Relaxed surfaces of SmLa3Ni4 (Pm)

Miller indices refer to the conventional cell with roughly a = 5.6 Å, b = 4.4 Å, c = 7.3 Å, beta = 90.2°. A slab's termination, or an adsorbate's site, needn't be the most stable one. Unless it was free, the lattice is the bulk crystal's, which may come from another functional.

A (101) slab (9 La, 12 Ni and 3 Sm atoms), relaxed in r2SCAN with the first 10 atoms held:
24
Lattice="4.4343 0 0 0 9.0708 0 0 0 28.2822" pbc="T T F"
La 0 5.349 11.667
La 2.217 2.436 12.217
La 2.217 7.804 13.245
Ni 0 0.823 13.424
Ni 2.217 4.879 13.844
Ni 0 6.043 14.454
Ni 2.217 1.202 14.845
Sm 0 3.232 14.988
La 0 8.557 16.065
La 2.217 5.644 16.615
La 2.217 8.294 8.007
La 2.217 4.466 8.747
Ni 0 6.764 9.14
Ni 2.217 1.678 9.607
Ni 0 2.937 10.016
Ni 2.217 6.983 10.311
Sm 0 0.085 10.612
La 2.217 1.878 17.634
Ni 0 4.113 17.894
Ni 2.217 8.039 18.239
Ni 0 0.183 18.651
Ni 2.217 4.381 19.208
Sm 0 6.499 19.455
La 0 2.859 20.252

A (101) slab (18 La, 24 Ni and 6 Sm atoms), relaxed in r2SCAN with the first 18 atoms held:
48
Lattice="4.4343 0 0 0 18.1417 0 0 0 28.8325" pbc="T T F"
La 0 5.349 12.217
La 0 14.42 12.217
La 2.217 2.436 12.768
La 2.217 11.507 12.768
La 2.217 7.804 13.795
La 2.217 16.875 13.795
Ni 0 0.823 13.975
Ni 0 9.894 13.975
Ni 2.217 4.879 14.395
Ni 2.217 13.95 14.395
Ni 0 6.043 15.004
Ni 0 15.114 15.004
Ni 2.217 1.202 15.395
Ni 2.217 10.273 15.395
Sm 0 3.232 15.538
Sm 0 12.302 15.538
La 0 8.557 16.615
La 0 17.628 16.615
La 0 2.08 8.172
La 2.217 8.556 8.54
La 2.217 16.964 8.478
La 2.217 4.886 9.336
La 2.217 13.389 9.281
Ni 0 6.941 9.655
Ni 0 15.61 9.664
Ni 2.217 1.681 9.815
Ni 2.217 10.715 10.153
Ni 0 3.033 10.519
Ni 0 11.922 10.56
Ni 2.217 7.107 10.93
Ni 2.217 15.986 10.92
Sm 0 0.029 11.094
Sm 0 9.151 11.222
La 2.217 14.781 17.121
La 2.217 5.636 17.213
La 2.217 1.822 18.141
Ni 0 3.97 18.445
Ni 0 13.183 18.43
La 2.217 10.939 18.698
Ni 2.217 7.87 18.83
Ni 2.217 17.106 18.9
Ni 0 8.755 19.098
Ni 0 0.081 19.213
Ni 2.217 13.695 19.385
Ni 2.217 4.16 19.766
Sm 0 15.486 20.044
Sm 0 6.193 20.102
La 0 2.572 20.805

A (100) slab (9 La, 12 Ni and 3 Sm atoms), relaxed in r2SCAN with the first 8 atoms held:
24
Lattice="4.4343 0 0 0 7.3292 0 0 0 30.6598" pbc="T T F"
La 0 3.615 13.262
Ni 2.217 5.72 13.316
Sm 0 7.258 14.648
Ni 2.217 1.933 14.722
Ni 0 2.499 15.908
La 2.217 4.633 15.998
La 2.217 0.882 17.397
Ni 0 6.197 17.395
La 0 3.572 7.871
Ni 2.217 5.499 8.211
Sm 0 7.321 9.067
Ni 2.217 2.117 9.35
Ni 0 2.512 10.369
La 2.217 4.721 10.617
La 2.217 0.904 11.913
Ni 0 6.342 11.896
La 0 3.615 18.788
Ni 2.217 5.581 18.824
Sm 0 7.174 20.037
Ni 2.217 1.925 20.262
Ni 0 2.34 21.312
La 2.217 4.548 21.669
Ni 0 6.42 22.508
La 2.217 0.94 22.793

A (10-1) slab (18 La, 24 Ni and 6 Sm atoms), relaxed in r2SCAN with the first 18 atoms held:
48
Lattice="4.4343 0 0 0 18.3746 0 0 0 28.6653" pbc="T T F"
Sm 0 5.883 12.162
Sm 0 15.07 12.162
La 0 0.487 13.229
La 0 9.674 13.229
Ni 2.217 7.454 13.409
Ni 2.217 16.641 13.409
Ni 0 3.401 13.746
Ni 0 12.588 13.746
Ni 2.217 2.151 14.519
Ni 2.217 11.338 14.519
Ni 0 7.207 14.699
Ni 0 16.395 14.699
La 2.217 5.023 14.941
La 2.217 14.21 14.941
La 2.217 8.873 16.035
La 2.217 18.061 16.035
Sm 0 2.6 16.504
Sm 0 11.788 16.504
Sm 0 18.152 8.026
La 0 3.448 8.651
La 0 12.871 8.798
Ni 2.217 1.288 9.117
Ni 0 15.683 9.542
Ni 0 5.938 9.594
Ni 2.217 10.81 9.648
La 2.217 8.085 10.034
Ni 2.217 14.545 10.01
Ni 2.217 5.22 10.076
Ni 0 1.221 10.308
Ni 0 10.559 10.36
La 2.217 17.363 10.626
La 2.217 2.983 11.651
La 2.217 12.267 11.742
La 0 6.451 17.449
La 0 15.586 17.625
Ni 2.217 4.171 17.767
Ni 2.217 13.25 17.812
Ni 0 9.318 18.103
Ni 0 0.237 18.17
Ni 2.217 8.025 18.614
Ni 0 4.181 18.93
Ni 0 13 19.018
Ni 2.217 17.133 19.012
La 2.217 1.909 19.299
La 2.217 10.749 19.371
La 2.217 5.672 20.12
La 2.217 14.333 20.28
Sm 0 17.542 20.568

A (201) slab (15 La, 20 Ni and 5 Sm atoms), relaxed in r2SCAN with the first 12 atoms held:
40
Lattice="4.4343 0 0 0 15.5682 0 0 0 26.9813" pbc="T T F"
Ni 0 2.863 11.374
Ni 0 6.847 11.475
Ni 2.217 6.81 12.944
Ni 2.217 10.62 13.023
La 2.217 1.869 13.335
La 2.217 13.595 13.275
La 0 4.819 13.63
Sm 0 8.716 13.655
Ni 0 11.564 13.937
Ni 0 15.549 14.037
Ni 2.217 15.511 15.507
Ni 2.217 3.753 15.585
La 2.217 11.659 7.942
La 2.217 15.274 8.18
Ni 2.217 5.041 8.264
Ni 2.217 9.02 8.314
Sm 0 7.013 8.411
La 0 3.055 8.651
Ni 0 9.822 8.903
Ni 0 13.603 8.932
Ni 2.217 1.832 10.256
Ni 2.217 13.624 10.25
La 2.217 4.966 10.777
La 2.217 8.723 10.859
Sm 0 0.033 11.008
La 0 11.674 11.03
La 2.217 6.69 15.931
La 2.217 10.579 15.927
La 0 13.571 16.139
Sm 0 1.799 16.174
Ni 0 4.77 16.705
Ni 0 8.759 16.7
Ni 2.217 8.771 18.123
Ni 2.217 12.47 18.07
La 2.217 3.695 18.33
Ni 0 13.336 18.654
La 2.217 15.341 18.676
Ni 0 1.779 18.756
La 0 7.11 18.819
Sm 0 10.641 18.914
